Relaxed surfaces of Sr2PtGa (R3m)

Miller indices refer to the conventional cell with roughly a = 4.5 Å, c = 23.7 Å. A slab's termination, or an adsorbate's site, needn't be the most stable one. Unless it was free, the lattice is the bulk crystal's, which may come from another functional.

A (0001) slab (1 Ga, 1 Pt and 2 Sr atoms), relaxed in RPBE:
4
Lattice="4.4184 0 0 -2.2092 3.8265 0 0 0 19.4913" pbc="T T F"
Sr 0 0 7.725
Pt 2.209 1.275 9.743
Ga 0 2.551 9.745
Sr 0 0 11.765

A (0001) slab with CO added as an adsorbate (1 C, 3 Ga, 1 O, 3 Pt and 6 Sr atoms), relaxed in RPBE with the first 9 atoms held:
14
Lattice="0 7.6529 0 -6.6276 3.8265 0 0 0 19.4913" pbc="T T F"
Sr 0 0 6.475
Sr -2.209 3.826 6.475
Sr -4.418 7.653 6.475
Pt -2.209 1.275 8.493
Ga -4.418 2.551 8.495
Ga 0 2.551 8.495
Pt -4.418 5.102 8.493
Pt 0 5.102 8.493
Ga -2.209 6.377 8.495
Sr -2.161 3.854 10.591
Sr -0.026 7.603 10.595
Sr -4.474 7.656 10.595
C -0.192 4.991 11.914
O -5.816 9.397 12.315

A (0001) slab with CO added as an adsorbate (1 C, 3 Ga, 1 O, 3 Pt and 6 Sr atoms), relaxed in RPBE with the first 9 atoms held:
14
Lattice="0 7.6529 0 -6.6276 3.8265 0 0 0 19.4913" pbc="T T F"
Sr 0 0 6.475
Sr -2.209 3.826 6.475
Sr -4.418 7.653 6.475
Pt -2.209 1.275 8.493
Ga -4.418 2.551 8.495
Ga 0 2.551 8.495
Pt -4.418 5.102 8.493
Pt 0 5.102 8.493
Ga -2.209 6.377 8.495
Sr -2.256 3.794 10.587
Sr -4.418 7.721 10.595
Sr -6.581 11.447 10.587
C -4.418 10.002 11.946
O -4.418 3.484 12.405

A (0001) slab with CO added as an adsorbate (1 C, 3 Ga, 1 O, 3 Pt and 6 Sr atoms), relaxed in RPBE with the first 9 atoms held:
14
Lattice="0 7.6529 0 -6.6276 3.8265 0 0 0 19.4913" pbc="T T F"
Sr 0 0 6.475
Sr -2.209 3.826 6.475
Sr -4.418 7.653 6.475
Pt -2.209 1.275 8.493
Ga -4.418 2.551 8.495
Ga 0 2.551 8.495
Pt -4.418 5.102 8.493
Pt 0 5.102 8.493
Ga -2.209 6.377 8.495
Sr -0.066 0.038 10.558
Sr -2.209 3.75 10.558
Sr -4.352 7.691 10.558
C -2.209 1.275 12.584
O -2.209 1.275 13.758

A (0001) slab with H added as an adsorbate (3 Ga, 1 H, 3 Pt and 6 Sr atoms), relaxed in RPBE with the first 9 atoms held:
13
Lattice="0 7.6529 0 -6.6276 3.8265 0 0 0 19.4913" pbc="T T F"
Sr 0 0 6.475
Sr -2.209 3.826 6.475
Sr -4.418 7.653 6.475
Pt -2.209 1.275 8.493
Ga -4.418 2.551 8.495
Ga 0 2.551 8.495
Pt -4.418 5.102 8.493
Pt 0 5.102 8.493
Ga -2.209 6.377 8.495
Sr 0 0.143 10.597
Sr -2.086 3.755 10.594
Sr -4.541 7.581 10.594
H 0 2.546 11.585

A (0001) slab with H added as an adsorbate (3 Ga, 1 H, 3 Pt and 6 Sr atoms), relaxed in RPBE with the first 9 atoms held:
13
Lattice="0 7.6529 0 -6.6276 3.8265 0 0 0 19.4913" pbc="T T F"
Sr 0 0 6.475
Sr -2.209 3.826 6.475
Sr -4.418 7.653 6.475
Pt -2.209 1.275 8.493
Ga -4.418 2.551 8.495
Ga 0 2.551 8.495
Pt -4.418 5.102 8.493
Pt 0 5.102 8.493
Ga -2.209 6.377 8.495
Sr -6.471 3.917 10.64
Sr -2.366 3.917 10.64
Sr -4.418 7.472 10.64
H -4.418 5.102 11.776

A (0001) slab with OH added as an adsorbate (3 Ga, 1 H, 1 O, 3 Pt and 6 Sr atoms), relaxed in RPBE with the first 9 atoms held:
14
Lattice="0 7.6529 0 -6.6276 3.8265 0 0 0 19.4913" pbc="T T F"
Sr 0 0 6.475
Sr -2.209 3.826 6.475
Sr -4.418 7.653 6.475
Pt -2.209 1.275 8.493
Ga -4.418 2.551 8.495
Ga 0 2.551 8.495
Pt -4.418 5.102 8.493
Pt 0 5.102 8.493
Ga -2.209 6.377 8.495
Sr -6.468 3.734 10.651
Sr -2.369 3.734 10.651
Sr -4.418 7.838 10.651
O -4.418 2.551 11.774
H -4.418 2.551 12.747

A (0001) slab with OH added as an adsorbate (3 Ga, 1 H, 1 O, 3 Pt and 6 Sr atoms), relaxed in RPBE with the first 9 atoms held:
14
Lattice="0 7.6529 0 -6.6276 3.8265 0 0 0 19.4913" pbc="T T F"
Sr 0 0 6.475
Sr -2.209 3.826 6.475
Sr -4.418 7.653 6.475
Pt -2.209 1.275 8.493
Ga -4.418 2.551 8.495
Ga 0 2.551 8.495
Pt -4.418 5.102 8.493
Pt 0 5.102 8.493
Ga -2.209 6.377 8.495
Sr -2.03 3.93 10.671
Sr 0 7.445 10.671
Sr -4.598 7.757 10.671
O 0 5.102 11.876
H 0 5.102 12.849
